Relaxed structures: Fm-3m NbN(100) on I-42d MgGeAs2(101)

8 cells of NbN(100) on 2 of MgGeAs2(101), with [03-1] along [1-1-1]; the film is strained by +0.9% and −4.6% in the plane and +0.9% along its normal. The learned potential PET-MAD placed the film on the substrate, for up to three pairs of terminations. DFT then relaxed up to 6 Å on each side of the interface, with the rest of the substrate held and the rest of the film rigid, and the same atoms of each slab alone.

The interface (40 As, 20 Ge, 20 Mg, 48 N and 48 Nb atoms), relaxed in r2SCAN+rVV10:
176
Lattice="2.9721 6.2828 0 -8.9163 6.2828 0 0 0 51.84" pbc="T T F"
As -2.064 5.865 6.569
Mg -2.339 8.411 7.416
As -4.086 4.704 7.625
As 1.588 4.273 7.681
Mg 0.695 1.793 7.921
Ge -5.912 6.497 8.015
Ge -0.252 5.801 8.331
As -1.829 1.621 8.794
As -4.471 8.326 8.914
Ge -2.963 3.669 9.637
Ge -5.838 10.237 9.602
As -7.284 5.838 10.064
As -1.536 5.466 10.318
Mg -0.069 1.369 10.949
Mg -3.017 7.545 10.934
As -4.351 3.177 11.586
As -7.218 9.571 11.553
Mg -5.944 5.162 12.267
Mg 0 5.162 12.267
As -4.458 7.154 13.051
As 1.486 7.154 13.051
Ge -2.972 2.724 13.576
Ge -5.944 9.007 13.576
As -1.633 4.646 14.231
As -4.605 10.929 14.231
Ge 0 0.285 14.885
Ge -2.972 6.568 14.885
As -7.43 8.421 15.411
As -1.486 8.421 15.411
Mg 0 4.13 16.195
Mg -2.972 10.412 16.195
As -4.311 6.052 16.849
As 1.633 6.052 16.849
Mg -5.944 7.974 17.504
Mg 0 7.974 17.504
As -1.486 3.683 18.288
As -4.458 9.966 18.288
Ge -2.972 5.536 18.813
Ge -5.944 11.819 18.813
As -7.577 7.458 19.468
As -1.633 7.458 19.468
Ge 0 3.097 20.122
Ge -2.972 9.38 20.122
As 1.486 4.95 20.648
As -4.458 4.95 20.648
Mg -5.944 6.942 21.432
Mg 0 6.942 21.432
As -1.339 2.581 22.086
As -4.311 8.864 22.086
Mg -2.972 4.503 22.741
Mg -5.944 10.786 22.741
As -7.43 6.495 23.525
As -1.486 6.495 23.525
Ge 0 2.065 24.05
Ge -2.972 8.348 24.05
As -4.605 3.987 24.705
As 1.339 3.987 24.705
Ge -5.944 5.909 25.359
Ge 0 5.909 25.359
As -1.486 1.479 25.885
As -4.458 7.762 25.885
Mg -2.972 3.471 26.669
Mg -5.944 9.754 26.669
As -7.301 5.382 27.342
As -1.31 5.399 27.376
Mg 0.017 1.051 27.945
Mg -3.084 7.233 28.045
As -1.56 9.3 28.586
As -7.371 9.255 28.798
Ge 0.115 4.843 29.294
Ge -6.038 4.761 29.359
As 1.388 6.826 29.954
As -4.791 6.733 30.054
Ge -2.906 2.534 30.346
Ge -6.345 8.485 30.907
As -1.343 4.229 31.128
As -4.623 10.338 31.23
Mg -8.553 6.412 31.554
Mg -2.747 6.363 31.573
As -1.745 8.865 31.833
N -5.788 5.999 33.658
N -2.868 6.094 33.692
N 0.167 6.059 33.671
N -5.808 12.451 33.656
N -5.781 9.313 33.926
N 0.14 2.907 34.019
Nb -1.293 4.575 34.01
Nb -7.158 7.691 34.002
Nb -4.312 10.85 33.963
Nb -1.422 1.312 34.115
N -2.748 2.954 34.078
Nb -4.323 4.416 34.088
Nb 1.618 4.552 34.114
Nb -4.441 7.581 34.085
Nb -1.265 7.603 34.094
N -2.899 9.17 34.263
Nb -5.817 6.036 35.956
Nb -2.828 5.995 35.973
Nb 0.138 6.066 36.02
Nb -5.798 12.317 35.978
Nb -5.908 9.156 36.094
N -1.335 1.382 36.227
Nb -2.943 2.926 36.22
Nb 0.268 2.924 36.151
N -4.303 7.625 36.225
N -4.333 10.738 36.244
N -1.329 4.452 36.26
N -4.326 4.581 36.342
N 1.64 4.558 36.294
N -7.314 7.523 36.262
N -1.395 7.537 36.333
Nb -2.736 9.24 36.313
N -5.901 6.073 38.197
N 0.202 6.017 38.327
N 0.119 2.851 38.403
N -2.781 6.048 38.389
N -5.704 9.173 38.364
N -5.846 12.392 38.364
N -2.866 3.095 38.469
Nb -1.241 7.668 38.529
N -2.862 9.155 38.514
Nb -1.482 1.385 38.562
Nb 1.662 4.406 38.586
Nb -1.243 4.52 38.571
Nb -4.418 4.614 38.589
Nb -4.372 7.494 38.59
Nb -7.237 7.648 38.566
Nb -4.342 10.816 38.575
N -1.345 1.34 40.694
Nb -2.831 2.911 40.694
Nb 0.141 2.911 40.694
N -4.317 4.482 40.694
N -1.345 4.482 40.694
N 1.627 4.482 40.694
Nb -5.803 6.052 40.694
Nb -2.831 6.052 40.694
Nb 0.141 6.052 40.694
N -7.289 7.623 40.694
N -4.317 7.623 40.694
N -1.345 7.623 40.694
Nb -5.803 9.194 40.694
Nb -2.831 9.194 40.694
N -4.317 10.764 40.694
Nb -5.803 12.335 40.694
N -2.83 2.911 42.87
N 0.142 2.911 42.87
N -5.802 6.053 42.87
N -2.83 6.053 42.87
N 0.142 6.053 42.87
N -5.802 9.194 42.87
N -2.83 9.194 42.87
N -5.802 12.336 42.87
Nb -1.344 1.341 43.08
Nb -4.316 4.483 43.08
Nb -1.344 4.483 43.08
Nb 1.628 4.483 43.08
Nb -7.289 7.624 43.08
Nb -4.316 7.624 43.08
Nb -1.344 7.624 43.08
Nb -4.316 10.766 43.08
Nb -2.824 2.906 45.014
Nb 0.149 2.906 45.014
Nb -5.796 6.047 45.014
Nb -2.824 6.047 45.014
Nb 0.149 6.047 45.014
Nb -5.796 9.189 45.014
Nb -2.824 9.189 45.014
Nb -5.796 12.33 45.014
N -1.337 1.336 45.3
N -4.309 4.478 45.3
N -1.337 4.478 45.3
N 1.635 4.478 45.3
N -7.281 7.619 45.3
N -4.309 7.619 45.3
N -1.337 7.619 45.3
N -4.309 10.76 45.3

The slab of I-42d MgGeAs2(101) alone (40 As, 20 Ge and 20 Mg atoms), relaxed in r2SCAN+rVV10:
80
Lattice="2.9721 6.2828 0 -8.9163 6.2828 0 0 0 40.32" pbc="T T F"
As -2.064 5.865 7.277
Mg -2.339 8.411 8.123
As -4.086 4.704 8.332
As 1.588 4.273 8.388
Mg 0.695 1.793 8.628
Ge -5.912 6.497 8.722
Ge -0.252 5.801 9.038
As -1.829 1.621 9.502
As -4.471 8.326 9.621
Ge -2.963 3.669 10.345
Ge -5.838 10.237 10.31
As -7.284 5.838 10.772
As -1.536 5.466 11.026
Mg -3.017 7.545 11.642
Mg -0.069 1.369 11.656
As -4.351 3.177 12.293
As -7.218 9.571 12.26
Mg -5.944 5.162 12.975
Mg 0 5.162 12.975
As -4.458 7.154 13.758
As 1.486 7.154 13.758
Ge -2.972 2.724 14.284
Ge -5.944 9.007 14.284
As -1.633 4.646 14.938
As -4.605 10.929 14.938
Ge 0 0.285 15.593
Ge -2.972 6.568 15.593
As -7.43 8.421 16.118
As -1.486 8.421 16.118
Mg 0 4.13 16.902
Mg -2.972 10.412 16.902
As -4.311 6.052 17.557
As 1.633 6.052 17.557
Mg -5.944 7.974 18.212
Mg 0 7.974 18.212
As -1.486 3.683 18.995
As -4.458 9.966 18.995
Ge -2.972 5.536 19.521
Ge -5.944 11.819 19.521
As -7.577 7.458 20.175
As -1.633 7.458 20.175
Ge 0 3.097 20.83
Ge -2.972 9.38 20.83
As 1.486 4.95 21.355
As -4.458 4.95 21.355
Mg -5.944 6.942 22.139
Mg 0 6.942 22.139
As -1.339 2.581 22.794
As -4.311 8.864 22.794
Mg -2.972 4.503 23.449
Mg -5.944 10.786 23.449
As -7.43 6.495 24.233
As -1.486 6.495 24.233
Ge 0 2.065 24.758
Ge -2.972 8.348 24.758
As -4.605 3.987 25.413
As 1.339 3.987 25.413
Ge -5.944 5.909 26.067
Ge 0 5.909 26.067
As -1.486 1.479 26.592
As -4.458 7.762 26.592
Mg -2.972 3.471 27.376
Mg -5.944 9.754 27.376
As -7.369 5.448 28.037
As -1.257 5.337 28.092
Mg -3.005 7.171 28.641
Mg -0.109 1.146 28.79
As -1.49 9.188 29.309
As -7.335 9.35 29.546
Ge -5.942 4.7 29.869
Ge 0.031 4.85 30.148
As -4.692 6.656 30.564
As 1.268 6.879 30.931
Ge -3.206 2.691 31.358
Ge -6.151 8.422 31.51
As -4.168 10.143 31.927
As -1.409 4.248 32.048
Mg -8.147 6.522 32.026
Mg -2.691 6.533 32.18
As -2.171 9.024 33.03

The strained slab of Fm-3m NbN(100) alone (48 N and 48 Nb atoms), relaxed in r2SCAN+rVV10:
96
Lattice="2.9721 6.2828 0 -8.9163 6.2828 0 0 0 25.6" pbc="T T F"
N 0.059 0.352 6.93
N -5.885 6.637 6.928
N -2.912 6.635 6.931
N 0.059 6.636 6.928
N -2.907 3.493 7.01
N 0.055 3.493 7.009
N -5.879 9.776 7.011
N -2.917 9.776 7.011
Nb -1.429 1.892 7.343
Nb -4.397 5.093 7.348
Nb -1.423 5.104 7.341
Nb 1.546 5.091 7.348
Nb -4.401 8.176 7.344
Nb -4.396 11.387 7.341
Nb -7.373 8.181 7.353
Nb -1.428 8.18 7.352
Nb 0.052 0.282 9.296
Nb -2.93 3.432 9.314
Nb 0.068 3.43 9.316
Nb -5.885 6.564 9.293
Nb -2.92 6.564 9.296
Nb 0.058 6.566 9.292
Nb -5.901 9.714 9.315
Nb -2.905 9.712 9.316
N -1.43 1.857 9.496
N -4.405 5.011 9.513
N -1.431 5.003 9.494
N 1.54 5.012 9.512
N -7.375 8.122 9.516
N -4.402 8.139 9.496
N -1.431 8.122 9.516
N -4.404 11.286 9.495
N 0.042 0.359 11.526
N -2.928 3.503 11.542
N -5.899 6.642 11.516
N -2.93 6.642 11.527
N 0.045 6.642 11.517
N -5.9 9.786 11.545
N 0.042 3.508 11.553
N -2.93 9.791 11.555
Nb -1.444 1.954 11.843
Nb -1.445 5.106 11.849
Nb 1.527 5.107 11.849
Nb -7.393 8.236 11.842
Nb -4.416 8.236 11.843
Nb -1.447 8.236 11.841
Nb -4.417 11.389 11.849
Nb -4.418 5.107 11.85
N -1.381 1.556 13.915
Nb -2.867 3.127 13.915
Nb 0.105 3.127 13.915
N -4.353 4.697 13.915
N -1.381 4.697 13.915
N 1.591 4.697 13.915
Nb -8.811 6.268 13.915
Nb -5.839 6.268 13.915
Nb -2.867 6.268 13.915
Nb 0.105 6.268 13.915
N -7.325 7.839 13.915
N -4.353 7.839 13.915
N -1.381 7.839 13.915
Nb -5.839 9.409 13.915
Nb -2.867 9.409 13.915
N -4.353 10.98 13.915
N -2.866 3.127 16.09
N 0.106 3.127 16.09
N -8.81 6.269 16.09
N -5.838 6.269 16.09
N -2.866 6.269 16.09
N 0.106 6.269 16.09
N -5.838 9.41 16.09
N -2.866 9.41 16.09
Nb -1.38 1.557 16.301
Nb -4.352 4.699 16.301
Nb -1.38 4.699 16.301
Nb 1.592 4.698 16.301
Nb -7.324 7.84 16.301
Nb -4.352 7.84 16.301
Nb -1.38 7.84 16.301
Nb -4.352 10.981 16.301
Nb -2.859 3.122 18.234
Nb 0.113 3.122 18.234
Nb -8.803 6.263 18.234
Nb -5.831 6.263 18.234
Nb -2.859 6.263 18.234
Nb 0.113 6.263 18.234
Nb -5.831 9.405 18.234
Nb -2.859 9.405 18.234
N -1.373 1.552 18.52
N -4.345 4.693 18.52
N -1.373 4.693 18.52
N 1.599 4.693 18.52
N -7.317 7.835 18.52
N -4.345 7.835 18.52
N -1.373 7.835 18.52
N -4.345 10.976 18.52
